Relaxed point defects in SrAl2Te4 (P4/nbm)

Each is one defect in a periodic cell, named by the atoms that it adds and removes. Nearby atoms may have rearranged, and its site needn't be the most stable one. Unless it was free, the lattice is the bulk crystal's, which may come from another functional.

Te in place of one Sr atom (Al16Sr7Te33, charge +1, atomic moments summing to 0.6 μB), relaxed in r2SCAN+rVV10:
56
Lattice="0 0 -13.4191 8.2912 8.2912 -6.7096 8.2912 -8.2912 -6.7096" pbc="T T T"
Al 14.486 2.004 -23.482
Te 11.774 -0.655 -21.829
Te 15.957 0.607 -21.825
Te 13.061 3.468 -21.839
Al 10.305 -2.106 -20.203
Al 14.506 2.038 -20.154
Sr 10.36 2.073 -20.169
Te 10.36 -6.219 -18.479
Te 7.651 -4.83 -18.458
Te 11.751 -3.505 -18.464
Te 8.9 -0.65 -18.504
Te 13.07 0.588 -18.487
Te 7.66 3.557 -18.486
Al 10.297 -2.05 -16.776
Al 14.517 2.024 -16.804
Al 6.213 2.124 -16.805
Te 4.737 3.53 -15.152
Te 8.896 -3.518 -15.122
Te 3.527 -0.597 -15.149
Te 11.76 -0.624 -15.132
Te 7.63 0.662 -15.123
Te 8.967 4.768 -15.134
Sr 6.216 -2.103 -13.495
Sr 14.485 -2.068 -13.507
Al 2.13 -2.043 -13.495
Al 14.548 2.014 -13.494
Al 6.177 2.13 -13.495
Sr 10.36 2.071 -13.462
Sr 6.245 6.218 -13.505
Al 10.328 -2.063 -13.45
Te 7.639 -4.813 -11.776
Te 3.531 -3.501 -11.791
Te 11.77 -3.483 -11.78
Te 0.685 -0.644 -11.755
Te 8.877 -0.631 -11.779
Te 13.086 0.614 -11.796
Te 4.781 0.688 -11.755
Te 7.635 3.534 -11.792
Al 2.141 -2.097 -10.064
Al 10.317 -2.072 -10.094
Al 6.236 2.137 -10.066
Te 7.704 -7.672 -8.441
Te 4.809 -4.806 -8.415
Te 8.91 -3.552 -8.442
Te 3.539 -0.629 -8.403
Te 7.665 0.673 -8.423
Te 4.77 3.539 -8.41
Te 8.948 4.804 -8.419
Sr 6.215 -2.048 -6.782
Al 2.109 -2.085 -6.736
Sr 2.073 2.075 -6.716
Al 6.226 2.108 -6.741
Te 3.556 -3.522 -5.063
Te 0.669 -0.66 -5.075
Te 4.804 0.669 -5.076
Al 2.121 -2.071 -3.386

Te in place of one Sr atom (Al16Sr7Te33, charge -1, atomic moments summing to 0.6 μB), relaxed in r2SCAN+rVV10:
56
Lattice="0 0 -13.4191 8.2912 8.2912 -6.7096 8.2912 -8.2912 -6.7096" pbc="T T T"
Te 11.818 -0.619 -21.764
Te 13.068 3.506 -21.774
Al 10.357 -2.073 -20.091
Sr 10.356 2.071 -20.111
Al 10.356 6.208 -20.094
Sr 14.473 -2.067 -20.043
Te 11.785 -3.523 -18.461
Te 7.689 -4.744 -18.413
Te 8.949 -0.607 -18.406
Te 13.072 0.661 -18.433
Te 7.639 3.474 -18.419
Te 11.764 4.746 -18.402
Al 6.242 -6.164 -16.769
Al 10.439 -2.06 -16.778
Al 6.205 2.023 -16.769
Al 10.278 6.206 -16.78
Te 7.657 -7.637 -15.072
Te 8.972 -3.473 -15.08
Te 3.627 -0.874 -15.108
Te 11.858 -0.622 -15.066
Te 7.631 0.626 -15.064
Te 4.736 3.448 -15.091
Te 8.854 4.765 -15.077
Al 6.218 -6.212 -13.41
Sr 10.355 -6.22 -13.35
Al 10.395 -2.044 -13.405
Al 6.138 1.996 -13.36
Sr 10.35 2.072 -13.439
Al 10.314 6.179 -13.403
Sr 6.235 -2.091 -13.333
Te 0.641 -0.626 -11.759
Te 8.953 -0.573 -11.769
Te 11.753 4.709 -11.759
Te 7.663 -4.77 -11.73
Te 11.782 -3.475 -11.689
Te 4.727 0.59 -11.711
Te 13.106 0.662 -11.738
Te 7.597 3.48 -11.736
Te 8.922 7.614 -11.696
Al 6.199 -6.17 -10.066
Al 6.174 2.009 -10.061
Al 10.348 -1.974 -10.047
Al 10.36 6.122 -10.047
Te 7.658 -7.605 -8.382
Te 10.33 -6.236 -8.412
Te 4.784 -4.772 -8.355
Te 8.792 -3.272 -8.405
Te 3.448 -0.68 -8.357
Te 7.643 0.636 -8.353
Te 4.764 3.486 -8.363
Te 8.89 4.759 -8.352
Al 6.202 2.062 -6.699
Al 6.271 -6.144 -6.645
Sr 6.185 -2.061 -6.619
Sr 6.236 6.194 -6.608
Te 4.755 0.619 -5.028

Te in place of one Sr atom (Al16Sr7Te33, charge -3, atomic moments summing to 0.5 μB), relaxed in r2SCAN+rVV10:
56
Lattice="0 0 -13.4191 8.2912 8.2912 -6.7096 8.2912 -8.2912 -6.7096" pbc="T T T"
Al 14.43 2.125 -23.478
Te 11.772 -0.64 -21.783
Te 15.905 0.644 -21.818
Te 13.004 3.486 -21.746
Te 10.247 -6.256 -20.349
Al 10.316 -2.153 -20.157
Sr 14.48 -2.1 -20.112
Al 14.466 2.038 -20.126
Sr 10.351 2.053 -20.134
Te 11.757 -3.539 -18.47
Te 8.933 -0.639 -18.467
Te 13.037 0.598 -18.467
Te 7.699 3.512 -18.498
Te 11.794 4.74 -18.452
Te 7.547 -4.706 -18.362
Te 8.947 7.603 -18.396
Al 10.429 -2.054 -16.809
Al 6.274 2.127 -16.779
Al 10.295 6.117 -16.773
Al 14.483 2.009 -16.749
Te 3.613 -0.788 -15.169
Te 4.9 3.613 -15.178
Te 8.949 -3.476 -15.109
Te 11.835 -0.617 -15.08
Te 7.644 0.645 -15.089
Te 13.056 3.485 -15.083
Te 8.903 4.714 -15.037
Sr 10.35 -6.22 -13.421
Sr 6.19 -2.07 -13.408
Al 2.107 -2.012 -13.413
Al 10.367 -2.04 -13.434
Al 6.138 2.098 -13.446
Sr 10.357 2.063 -13.442
Al 10.352 6.174 -13.415
Te 7.615 -4.817 -11.756
Te 8.904 -0.573 -11.823
Te 13.056 0.641 -11.756
Te 4.757 0.654 -11.76
Te 11.792 4.708 -11.79
Te 11.76 -3.461 -11.726
Te 7.635 3.493 -11.745
Te 8.95 7.61 -11.722
Al 10.275 -1.987 -10.069
Al 6.209 2.018 -10.09
Al 10.42 6.128 -10.059
Te 8.812 -3.392 -8.477
Te 7.726 -7.576 -8.355
Te 3.47 -0.685 -8.391
Te 7.659 0.633 -8.377
Te 4.79 3.509 -8.394
Te 8.927 4.782 -8.362
Al 6.273 -6.18 -6.672
Sr 6.204 -2.082 -6.698
Al 6.234 2.086 -6.73
Sr 6.277 6.27 -6.677
Te 4.799 0.677 -5.044

Sr in place of one Te atom (Al16Sr9Te31, charge +2), relaxed in r2SCAN+rVV10:
56
Lattice="0 0 -13.4191 8.2912 8.2912 -6.7096 8.2912 -8.2912 -6.7096" pbc="T T T"
Te 11.757 -0.694 -21.647
Sr 10.576 2.303 -20.581
Sr 10.318 -6.258 -20.113
Sr 14.547 -2.026 -20.114
Al 10.419 -2.149 -19.79
Te 7.608 -4.686 -18.529
Te 12.064 -3.779 -18.468
Te 12.976 0.691 -18.544
Te 11.765 4.791 -18.48
Te 8.863 7.636 -18.46
Te 7.829 3.315 -18.396
Sr 8.334 -0.033 -17.957
Al 10.589 -2.296 -16.98
Al 6.264 -6.187 -16.833
Al 14.472 2.026 -16.83
Al 10.3 6.196 -16.794
Al 6.16 2.132 -16.681
Te 4.917 -4.643 -15.187
Te 8.95 -3.461 -15.234
Te 11.756 -0.657 -15.233
Te 12.935 3.38 -15.184
Te 7.645 -7.625 -15.123
Te 3.525 -0.604 -15.071
Te 15.916 0.647 -15.124
Te 4.748 3.546 -15.075
Te 8.897 4.77 -15.08
Te 7.617 0.674 -14.956
Al 6.217 -6.173 -13.461
Sr 10.32 -6.194 -13.465
Al 10.382 -2.084 -13.483
Sr 14.49 -2.03 -13.462
Al 14.472 2.082 -13.463
Al 2.057 -2.032 -13.427
Al 10.326 6.235 -13.428
Sr 6.23 -2.085 -13.33
Sr 10.372 2.069 -13.333
Al 6.139 2.156 -13.313
Te 11.818 -3.525 -11.762
Te 7.643 -4.786 -11.726
Te 8.982 -0.686 -11.737
Te 4.83 0.586 -11.681
Te 13.078 0.651 -11.749
Te 7.705 3.463 -11.67
Al 10.395 -2.105 -10.008
Al 6.289 1.999 -9.997
Te 3.423 -0.6 -8.427
Te 8.892 4.875 -8.436
Te 8.978 -3.482 -8.256
Te 7.756 0.539 -8.258
Te 4.846 3.446 -8.317
Sr 5.999 -2.286 -7.155
Al 6.26 2.03 -6.678
Te 3.501 -3.472 -5.059
Te 0.655 -0.57 -5.044
Te 4.98 0.461 -4.978
Al 2.1 -2 -3.376

Sr in place of one Te atom (Al16Sr9Te31, charge +4), relaxed in r2SCAN+rVV10:
56
Lattice="0 0 -13.4191 8.2912 8.2912 -6.7096 8.2912 -8.2912 -6.7096" pbc="T T T"
Te 11.809 -0.584 -21.916
Al 10.968 -2.678 -20.749
Sr 10.468 2.362 -20.473
Sr 10.24 -6.319 -20.166
Sr 14.614 -1.94 -20.173
Al 14.429 2.136 -20.199
Te 7.624 -4.571 -18.56
Te 12.896 0.663 -18.575
Te 11.82 -3.559 -18.496
Te 11.706 4.834 -18.466
Te 7.76 3.467 -18.409
Sr 9.117 -1.098 -17.329
Al 14.389 2.031 -16.855
Al 6.259 -6.087 -16.845
Al 6.181 2.138 -16.802
Al 10.274 6.261 -16.78
Al 11.432 -3.148 -15.962
Te 4.857 -4.6 -15.193
Te 11.788 -0.696 -15.182
Te 12.889 3.433 -15.211
Te 7.636 -7.542 -15.139
Te 9.002 -3.591 -15.111
Te 3.487 -0.577 -15.086
Te 7.591 0.734 -15.065
Te 15.843 0.674 -15.133
Te 4.723 3.573 -15.081
Te 8.87 4.819 -15.092
Al 2.006 -1.987 -13.429
Al 10.316 -2.017 -13.378
Al 10.285 6.291 -13.427
Sr 10.29 -6.282 -13.264
Sr 6.079 -2.043 -13.284
Sr 14.554 -1.973 -13.31
Al 6.121 2.172 -13.327
Sr 10.333 2.226 -13.291
Te 7.552 -4.777 -11.752
Te 11.8 -3.486 -11.787
Te 8.865 -0.566 -11.793
Te 13.072 0.761 -11.764
Te 0.567 -0.568 -11.73
Te 4.738 0.654 -11.719
Te 7.633 3.561 -11.711
Al 10.32 -2.014 -10.189
Al 6.292 2 -10.113
Te 8.889 -3.528 -8.526
Te 3.379 -0.529 -8.42
Te 4.873 3.406 -8.357
Te 8.836 4.908 -8.428
Te 7.69 0.624 -8.315
Sr 5.935 -2.177 -7.119
Al 6.153 -6.117 -6.786
Al 6.333 1.984 -6.552
Te 3.477 -3.408 -5.058
Te 0.575 -0.574 -5.008
Te 4.895 0.512 -4.988
Al 2.052 -1.987 -3.36

Sr in place of one Te atom (Al16Sr9Te31, charge -2), relaxed in r2SCAN+rVV10:
56
Lattice="0 0 -13.4191 8.2912 8.2912 -6.7096 8.2912 -8.2912 -6.7096" pbc="T T T"
Te 15.948 0.63 -21.778
Te 11.857 -0.679 -21.742
Sr 10.474 2.154 -20.57
Sr 10.382 -6.084 -19.987
Sr 14.384 -2.086 -19.985
Al 10.003 -1.703 -19.845
Te 7.884 3.47 -18.746
Te 7.617 -4.693 -18.465
Te 12.982 0.679 -18.473
Te 11.775 4.749 -18.549
Te 8.912 7.625 -18.535
Te 11.647 -3.357 -18.375
Sr 8.039 0.248 -17.899
Al 10.272 6.114 -16.866
Al 6.285 -6.194 -16.762
Al 10.115 -1.832 -16.751
Al 14.479 2.006 -16.761
Al 6.071 2.197 -16.678
Te 4.903 -4.688 -15.114
Te 3.579 -0.577 -15.127
Te 12.976 3.392 -15.116
Te 8.868 4.71 -15.134
Te 8.985 -3.623 -14.942
Te 11.906 -0.694 -14.937
Te 4.698 3.604 -14.857
Te 7.781 0.516 -14.761
Al 2.108 -2.044 -13.512
Al 10.335 6.179 -13.514
Al 6.235 -6.206 -13.397
Al 10.453 -2.164 -13.351
Al 6.215 2.079 -13.375
Al 14.503 2.066 -13.402
Sr 6.352 -2.108 -13.294
Sr 10.398 1.944 -13.294
Te 7.669 -4.849 -11.654
Te 11.904 -3.618 -11.659
Te 4.785 0.609 -11.721
Te 13.144 0.626 -11.677
Te 7.684 3.508 -11.712
Te 9.053 -0.762 -11.608
Al 6.242 2.048 -10.073
Al 10.478 -2.187 -9.929
Te 3.427 -0.703 -8.538
Te 8.995 4.867 -8.547
Te 7.658 -7.657 -8.362
Te 7.714 0.581 -8.439
Te 4.784 3.51 -8.445
Te 8.962 -3.565 -8.334
Sr 6.14 -2.182 -7.149
Al 6.227 2.065 -6.813
Sr 2.131 2.028 -6.735
Sr 6.26 6.161 -6.731
Te 4.816 0.403 -5.353
Te 3.543 -3.487 -5.127
Te 0.667 -0.623 -5.115
Al 2.18 -1.98 -3.448

Sr in place of one Te atom (Al16Sr9Te31, charge +3, atomic moments summing to 0.3 μB), relaxed in r2SCAN+rVV10:
56
Lattice="0 0 -13.4191 8.2912 8.2912 -6.7096 8.2912 -8.2912 -6.7096" pbc="T T T"
Te 11.779 -0.587 -21.898
Sr 10.48 2.296 -20.498
Al 10.212 -1.934 -20.307
Sr 10.28 -6.203 -20.23
Sr 14.496 -1.987 -20.231
Al 14.435 2.129 -20.189
Te 11.711 -3.42 -18.631
Te 12.909 0.676 -18.553
Te 7.617 -4.615 -18.547
Te 11.723 4.827 -18.478
Te 7.823 3.367 -18.416
Sr 9.22 -0.971 -17.239
Al 6.245 -6.105 -16.836
Al 14.395 2.043 -16.836
Al 6.228 2.068 -16.766
Al 10.288 6.256 -16.793
Al 11.473 -3.184 -16.07
Te 4.868 -4.598 -15.18
Te 12.889 3.424 -15.181
Te 4.764 3.53 -15.171
Te 7.614 -7.575 -15.134
Te 9.054 -3.617 -15.132
Te 11.894 -0.762 -15.138
Te 3.483 -0.576 -15.105
Te 15.868 0.678 -15.134
Te 8.872 4.812 -15.112
Te 7.625 0.669 -15.004
Al 10.364 -2.072 -13.388
Al 2.025 -1.995 -13.442
Al 6.115 2.179 -13.389
Al 10.29 6.266 -13.439
Sr 6.105 -2.037 -13.279
Sr 10.326 2.193 -13.282
Te 11.829 -3.529 -11.769
Te 0.607 -0.553 -11.751
Te 8.919 -0.621 -11.795
Te 4.715 0.686 -11.754
Te 13.072 0.728 -11.756
Te 8.845 7.684 -11.751
Te 7.565 -4.784 -11.747
Te 7.606 3.581 -11.749
Al 6.281 2.013 -10.15
Al 10.363 -2.066 -10.135
Te 8.879 -3.496 -8.501
Te 3.408 -0.56 -8.418
Te 7.685 0.612 -8.395
Te 4.895 3.398 -8.365
Te 8.855 4.887 -8.431
Sr 6.004 -2.192 -7.09
Al 6.162 -6.143 -6.771
Al 6.367 1.933 -6.578
Sr 2.012 1.988 -6.571
Sr 6.303 6.284 -6.581
Te 3.471 -3.43 -5.059
Te 4.939 0.469 -5.004
Al 2.044 -1.991 -3.376

Sr in place of one Te atom (Al16Sr9Te31, charge +1, atomic moments summing to 0.4 μB), relaxed in r2SCAN+rVV10:
56
Lattice="0 0 -13.4191 8.2912 8.2912 -6.7096 8.2912 -8.2912 -6.7096" pbc="T T T"
Te 11.815 -0.696 -21.765
Sr 10.589 2.21 -20.586
Sr 10.332 -6.202 -20.1
Sr 14.49 -2.04 -20.097
Al 10.222 -1.947 -19.889
Te 7.629 -4.695 -18.518
Te 11.885 -3.601 -18.486
Te 12.976 0.675 -18.529
Te 11.778 4.771 -18.481
Te 8.896 7.636 -18.459
Te 7.791 3.354 -18.415
Sr 8.299 0.013 -18.058
Al 10.415 -2.125 -16.903
Al 6.285 -6.191 -16.812
Al 14.472 2.006 -16.809
Al 10.323 6.184 -16.79
Al 6.149 2.146 -16.684
Te 4.92 -4.658 -15.167
Te 12.953 3.38 -15.162
Te 7.659 -7.643 -15.103
Te 8.966 -3.545 -15.114
Te 11.833 -0.672 -15.109
Te 3.534 -0.616 -15.072
Te 15.929 0.63 -15.106
Te 4.745 3.549 -15.056
Te 8.908 4.762 -15.08
Te 7.625 0.666 -14.986
Al 10.407 -2.115 -13.454
Al 6.226 -6.191 -13.444
Sr 10.338 -6.205 -13.436
Al 2.075 -2.047 -13.425
Sr 14.497 -2.047 -13.436
Al 14.488 2.069 -13.445
Al 10.34 6.214 -13.423
Sr 6.272 -2.103 -13.337
Sr 10.391 2.026 -13.342
Al 6.152 2.141 -13.33
Te 7.644 -4.815 -11.703
Te 11.846 -3.554 -11.746
Te 8.987 -0.693 -11.737
Te 4.817 0.598 -11.697
Te 13.104 0.648 -11.723
Te 7.693 3.476 -11.69
Al 10.411 -2.122 -10.032
Al 6.277 2.013 -10.016
Te 8.98 -3.538 -8.366
Te 3.457 -0.631 -8.412
Te 4.825 3.466 -8.362
Te 8.919 4.842 -8.425
Te 7.745 0.553 -8.292
Sr 6.099 -2.297 -7.153
Al 6.239 2.056 -6.714
Te 3.522 -3.486 -5.058
Te 0.655 -0.602 -5.042
Te 4.945 0.504 -4.998
Al 2.112 -2.023 -3.372

Sr in place of one Te atom (Al16Sr9Te31, charge -1, atomic moments summing to 0.4 μB), relaxed in r2SCAN+rVV10:
56
Lattice="0 0 -13.4191 8.2912 8.2912 -6.7096 8.2912 -8.2912 -6.7096" pbc="T T T"
Te 11.864 -0.674 -21.798
Sr 10.531 2.15 -20.545
Sr 10.374 -6.114 -20.045
Sr 14.413 -2.082 -20.046
Al 10.07 -1.762 -19.915
Te 7.63 -4.694 -18.48
Te 11.714 -3.421 -18.459
Te 12.985 0.665 -18.49
Te 7.776 3.455 -18.549
Te 11.785 4.758 -18.502
Te 8.919 7.643 -18.482
Sr 8.139 0.155 -18.051
Al 6.292 -6.194 -16.773
Al 10.171 -1.892 -16.815
Al 14.478 1.999 -16.771
Al 10.315 6.159 -16.814
Al 6.156 2.13 -16.696
Te 7.663 -7.657 -15.07
Te 4.905 -4.684 -15.126
Te 3.544 -0.607 -15.089
Te 15.946 0.631 -15.072
Te 12.974 3.394 -15.128
Te 8.898 4.745 -15.098
Te 8.981 -3.613 -14.986
Te 11.888 -0.688 -14.982
Te 4.755 3.543 -15.02
Te 7.731 0.564 -14.895
Al 2.09 -2.052 -13.452
Al 10.341 6.198 -13.451
Al 6.233 -6.203 -13.406
Al 10.419 -2.132 -13.393
Al 6.206 2.086 -13.378
Al 14.499 2.068 -13.41
Sr 6.333 -2.112 -13.332
Sr 10.398 1.964 -13.334
Te 7.656 -4.838 -11.662
Te 11.863 -3.575 -11.7
Te 9.003 -0.712 -11.663
Te 4.802 0.606 -11.723
Te 13.13 0.64 -11.686
Te 7.682 3.491 -11.714
Al 10.434 -2.143 -9.983
Al 6.249 2.039 -10.048
Te 8.95 4.836 -8.461
Te 8.959 -3.564 -8.381
Te 3.457 -0.66 -8.447
Te 7.714 0.579 -8.353
Te 4.782 3.508 -8.423
Sr 6.14 -2.237 -7.118
Al 6.2 2.09 -6.768
Sr 2.082 2.064 -6.7
Sr 6.222 6.211 -6.704
Te 3.531 -3.496 -5.078
Te 0.646 -0.63 -5.061
Te 4.835 0.51 -5.144
Al 2.136 -2.02 -3.395

Al in place of one Te atom (Al17Sr8Te31, charge +1), relaxed in r2SCAN+rVV10:
56
Lattice="0 0 -13.4191 8.2912 8.2912 -6.7096 8.2912 -8.2912 -6.7096" pbc="T T T"
Te 11.73 -0.596 -21.826
Al 10.094 -2.029 -20.389
Sr 10.401 2.216 -20.297
Sr 10.39 -6.19 -20.166
Sr 14.442 -2.05 -20.157
Al 14.445 2.076 -20.127
Te 11.55 -3.347 -18.515
Te 12.945 0.642 -18.481
Te 7.654 -4.574 -18.449
Te 7.751 3.431 -18.444
Al 8.776 -1.69 -18.223
Al 6.306 2.017 -16.758
Al 14.42 2.033 -16.79
Al 10.311 6.246 -16.787
Al 6.246 -6.095 -16.736
Al 10.388 -2.221 -16.4
Te 7.627 -7.608 -15.092
Te 4.797 -4.677 -15.092
Te 3.521 -0.599 -15.1
Te 7.727 0.584 -15.077
Te 4.833 3.469 -15.116
Te 12.959 3.488 -15.148
Te 8.889 4.813 -15.1
Te 11.848 -0.65 -14.969
Te 8.996 -3.721 -14.823
Sr 6.231 -2.06 -13.36
Al 2.064 -2.007 -13.431
Al 6.256 2.049 -13.424
Sr 10.334 2.112 -13.356
Al 10.328 6.243 -13.426
Al 10.422 -2.121 -13.305
Te 3.481 -3.457 -11.752
Te 0.625 -0.573 -11.751
Te 7.589 -4.835 -11.713
Te 11.92 -3.522 -11.672
Te 8.947 -0.639 -11.73
Te 4.787 0.662 -11.74
Te 13.137 0.763 -11.72
Te 7.614 3.553 -11.737
Te 8.89 7.664 -11.736
Al 10.391 -2.092 -10.107
Al 6.225 2.086 -10.056
Te 8.904 -3.652 -8.611
Te 7.605 -7.596 -8.351
Te 3.436 -0.581 -8.409
Te 7.72 0.65 -8.408
Te 8.915 4.856 -8.414
Te 4.81 3.488 -8.343
Sr 6.138 -2.097 -7.123
Al 6.19 -6.092 -6.735
Al 6.282 2.046 -6.708
Sr 6.269 6.224 -6.652
Sr 2.148 2.001 -6.536
Te 3.516 -3.458 -5.067
Te 4.987 0.484 -5.036
Al 2.095 -2.027 -3.375

Al in place of one Te atom (Al17Sr8Te31, charge +3), loosely relaxed in r2SCAN+rVV10:
56
Lattice="0 0 -13.4191 8.2912 8.2912 -6.7096 8.2912 -8.2912 -6.7096" pbc="T T T"
Te 11.641 -0.593 -21.641
Sr 10.424 2.285 -20.343
Sr 10.272 -6.238 -20.247
Sr 14.515 -1.992 -20.248
Al 10.202 -1.929 -19.811
Te 11.871 -3.59 -18.637
Te 7.593 -4.711 -18.528
Te 12.985 0.69 -18.536
Te 7.733 3.47 -18.46
Te 11.735 4.822 -18.478
Al 9.429 -1.141 -17.045
Al 6.23 2.047 -16.852
Al 6.195 -6.163 -16.832
Al 14.437 2.082 -16.83
Al 10.301 6.25 -16.798
Al 11.479 -3.199 -16.144
Te 8.979 -3.422 -15.344
Te 11.712 -0.694 -15.341
Te 7.731 0.546 -15.297
Te 4.821 -4.663 -15.165
Te 4.814 3.466 -15.193
Te 12.939 3.463 -15.169
Te 7.632 -7.566 -15.134
Te 3.477 -0.606 -15.127
Te 15.845 0.648 -15.135
Te 8.876 4.799 -15.135
Al 6.178 -6.152 -13.463
Al 6.207 2.075 -13.477
Al 14.432 2.107 -13.47
Al 2.023 -2.016 -13.45
Al 10.294 -2.003 -13.43
Al 10.291 6.247 -13.45
Sr 6.1 -2.064 -13.345
Sr 10.335 2.182 -13.349
Te 11.723 -3.449 -11.767
Te 0.608 -0.572 -11.756
Te 8.874 -0.593 -11.785
Te 4.767 0.641 -11.82
Te 13.019 0.667 -11.768
Te 7.631 3.512 -11.805
Te 11.742 4.825 -11.767
Te 8.845 7.66 -11.757
Te 7.611 -4.735 -11.744
Al 6.278 1.991 -10.171
Al 10.278 -2.004 -10.013
Te 3.415 -0.573 -8.42
Te 7.648 0.628 -8.376
Te 4.858 3.403 -8.39
Te 8.844 4.862 -8.427
Te 8.867 -3.368 -8.233
Sr 5.993 -2.152 -6.921
Sr 2.006 1.987 -6.564
Al 6.315 1.966 -6.592
Sr 6.288 6.264 -6.566
Te 4.811 0.546 -5.048
Al 2.028 -2.026 -3.378

Al in place of one Te atom (Al17Sr8Te31, charge +5), loosely relaxed in r2SCAN+rVV10:
56
Lattice="0 0 -13.4191 8.2912 8.2912 -6.7096 8.2912 -8.2912 -6.7096" pbc="T T T"
Te 11.767 -0.558 -21.986
Al 10.657 -2.387 -20.607
Sr 10.427 2.27 -20.395
Sr 10.222 -6.34 -20.252
Sr 14.615 -1.947 -20.256
Al 14.451 2.108 -20.238
Al 10.293 6.265 -20.159
Te 11.877 -3.6 -18.714
Te 7.637 -4.672 -18.603
Te 12.955 0.642 -18.608
Te 7.708 3.499 -18.514
Te 11.656 4.763 -18.462
Al 6.051 2.221 -17.008
Al 6.229 -6.13 -16.902
Al 14.41 2.048 -16.9
Al 10.283 6.25 -16.787
Al 11.338 -3.042 -16.304
Te 7.665 -7.536 -15.203
Te 4.82 -4.673 -15.22
Te 8.966 -3.501 -15.238
Te 11.801 -0.685 -15.215
Te 15.817 0.613 -15.198
Te 7.444 0.835 -15.188
Te 12.953 3.46 -15.219
Te 3.476 -0.6 -15.112
Te 4.767 3.506 -15.118
Te 8.874 4.801 -15.117
Al 9.189 -0.894 -14.868
Al 14.46 2.117 -13.527
Al 10.302 6.272 -13.447
Al 10.65 -2.376 -13.3
Sr 5.901 -2.12 -13.261
Al 6.1 2.181 -13.269
Sr 10.392 2.383 -13.254
Te 8.944 -0.669 -12.066
Te 7.582 -4.76 -11.817
Te 13.037 0.697 -11.818
Te 8.847 7.677 -11.752
Te 0.596 -0.577 -11.749
Te 4.712 0.643 -11.723
Te 7.626 3.564 -11.702
Te 11.942 -3.676 -11.605
Al 10.363 -2.078 -10.205
Al 6.222 2.04 -10.115
Te 8.838 -3.492 -8.585
Te 3.423 -0.579 -8.437
Te 7.644 0.63 -8.407
Te 4.736 3.504 -8.441
Te 8.849 4.854 -8.447
Sr 6.012 -2.151 -6.976
Al 6.277 2.012 -6.681
Sr 1.987 1.917 -6.597
Sr 6.358 6.281 -6.594
Te 4.78 0.573 -5.108
Te 3.515 -3.376 -5.038
Al 2.024 -2.001 -3.369

Al in place of one Te atom (Al17Sr8Te31, charge -1), relaxed in r2SCAN+rVV10:
56
Lattice="0 0 -13.4191 8.2912 8.2912 -6.7096 8.2912 -8.2912 -6.7096" pbc="T T T"
Te 11.889 -0.629 -21.857
Sr 10.403 1.992 -20.288
Sr 10.403 -6.108 -20.113
Sr 14.438 -2.11 -20.113
Al 10.363 6.213 -20.137
Al 10.268 -1.722 -19.958
Te 11.785 -3.449 -18.466
Te 13.039 0.642 -18.451
Te 7.74 3.315 -18.461
Te 11.781 4.762 -18.47
Te 8.919 7.648 -18.469
Te 7.659 -4.707 -18.44
Al 8.404 -0.936 -18.199
Al 6.252 -6.178 -16.76
Al 10.311 -1.933 -16.803
Al 6.198 1.961 -16.806
Al 14.485 2.055 -16.752
Al 10.333 6.189 -16.796
Te 7.678 0.541 -15.154
Te 7.653 -7.635 -15.07
Te 4.803 -4.752 -15.081
Te 3.5 -0.64 -15.093
Te 4.83 3.46 -15.123
Te 13.031 3.492 -15.1
Te 8.907 4.758 -15.108
Te 8.993 -3.564 -15.023
Te 11.873 -0.66 -15.022
Al 6.219 -6.207 -13.391
Sr 10.332 -6.177 -13.391
Sr 6.278 -2.103 -13.426
Al 10.409 -2.104 -13.4
Al 6.267 2.03 -13.449
Sr 10.376 2.018 -13.421
Al 10.324 6.21 -13.432
Te 4.806 0.617 -11.771
Te 7.68 3.482 -11.763
Te 11.772 4.782 -11.759
Te 7.64 -4.788 -11.679
Te 11.845 -3.513 -11.697
Te 8.963 -0.658 -11.735
Te 13.124 0.672 -11.732
Te 8.891 7.636 -11.75
Al 6.239 2.053 -10.081
Al 10.391 -2.079 -10.016
Te 7.668 -7.621 -8.357
Te 3.431 -0.619 -8.413
Te 7.652 0.584 -8.404
Te 4.812 3.489 -8.394
Te 8.93 4.772 -8.399
Te 8.96 -3.43 -8.316
Sr 6.117 -2.043 -6.829
Al 6.233 -6.166 -6.699
Al 6.205 1.999 -6.732
Sr 6.235 6.189 -6.691
Te 4.664 0.658 -5.077
Al 2.065 -2.065 -3.364

Al in place of one Te atom (Al17Sr8Te31, charge -3), relaxed in r2SCAN+rVV10:
56
Lattice="0 0 -13.4191 8.2912 8.2912 -6.7096 8.2912 -8.2912 -6.7096" pbc="T T T"
Al 14.507 2.033 -23.454
Te 11.802 -0.66 -21.794
Te 15.94 0.592 -21.771
Te 13.074 3.47 -21.773
Sr 10.43 -6.072 -20.12
Sr 14.354 -2.152 -20.126
Al 10.381 6.195 -20.131
Sr 10.326 1.913 -20.013
Al 10.006 -1.744 -19.849
Te 11.712 -3.429 -18.459
Te 7.612 3.598 -18.483
Te 7.658 -4.838 -18.416
Al 8.552 -0.311 -18.366
Te 13.124 0.617 -18.414
Al 10.08 -1.772 -17.03
Al 6.341 1.928 -16.89
Te 4.867 3.407 -15.179
Te 8.947 -3.525 -15.092
Te 3.514 -0.661 -15.097
Te 11.81 -0.662 -15.074
Te 7.715 0.567 -15.126
Te 13.096 3.482 -15.065
Te 8.936 4.761 -15.106
Sr 10.34 -6.153 -13.458
Sr 6.293 -2.119 -13.463
Al 10.37 -2.096 -13.455
Sr 14.446 -2.068 -13.457
Al 6.239 -6.234 -13.382
Al 6.263 2.015 -13.449
Sr 10.391 1.989 -13.447
Al 14.516 2.032 -13.38
Al 10.368 6.186 -13.422
Te 0.667 -0.642 -11.757
Te 4.782 0.614 -11.772
Te 7.661 3.501 -11.768
Te 8.923 7.614 -11.758
Te 7.675 -4.789 -11.713
Te 3.527 -3.523 -11.739
Te 11.792 -3.508 -11.735
Te 8.944 -0.663 -11.741
Te 13.071 0.6 -11.712
Te 11.794 4.746 -11.742
Al 2.085 -2.085 -10.067
Al 6.241 2.038 -10.085
Al 10.363 6.193 -10.066
Al 6.256 -6.232 -10.034
Al 10.374 -2.092 -9.998
Te 7.696 -7.664 -8.351
Te 8.932 -3.536 -8.397
Te 3.514 -0.665 -8.373
Te 7.676 0.605 -8.399
Te 4.821 3.458 -8.385
Te 8.945 4.757 -8.38
Al 6.282 1.997 -6.689
Sr 6.348 -2.059 -6.625
Te 4.673 0.671 -5.079
